Relaxed crystal structures

NaCd2GaTe4 (Pmn21), relaxed in r2SCAN:
{"group": "Pmn2_1", "cell": {"a": 9.495, "b": 7.821, "c": 7.53}, "sites": [["Na", "2a", 0, 0.1551, 0], ["Cd", "4b", 0.2455, 0.3305, 0.4943], ["Ga", "2a", 0, 0.8185, 0.4953], ["Te", "2a", 0, 0.1428, 0.5958], ["Te", "2a", 0, 0.7955, 0.1464], ["Te", "4b", 0.2287, 0.6729, 0.6172]]}

In3Ga2Al4As9 (Imm2), relaxed in r2SCAN:
{"group": "Imm2", "cell": {"a": 12.318, "b": 12.322, "c": 5.818}, "sites": [["In", "2a", 0, 0, 0], ["In", "4c", 0.3329, 0, -0.0001], ["Ga", "4d", 0, 0.3315, -0.0015], ["Al", "8e", 0.3334, 0.3311, -0.001], ["As", "4d", 0, 0.1752, 0.2622], ["As", "8e", 0.333, 0.1752, 0.2618], ["As", "2b", 0, 0.5, 0.2234], ["As", "4c", 0.1663, 0, 0.7209]]}
